Relaxed surfaces of Y3O3SeCl (R-3m)

Miller indices refer to the conventional cell with roughly a = 3.8 Å, c = 68.7 Å. A slab's termination, or an adsorbate's site, needn't be the most stable one. Unless it was free, the lattice is the bulk crystal's, which may come from another functional.

A (0001) slab (2 Cl, 6 O, 2 Se and 6 Y atoms), relaxed in r2SCAN+rVV10:
16
Lattice="3.8079 0 0 -1.904 3.2978 0 0 0 35.1648" pbc="T T F"
Cl 0 0 7.643
Y 1.904 1.099 9.364
O 0 2.199 9.935
O 1.904 1.099 11.632
Y 0 2.199 12.204
Se 0 0 14.182
Y 1.904 1.099 16.159
O 0 2.199 16.729
O 1.904 1.099 18.436
Y 0 2.199 19.005
Se 0 0 20.983
Y 1.904 1.099 22.961
O 0 2.199 23.533
O 1.904 1.099 25.229
Y 0 2.199 25.801
Cl 0 0 27.522
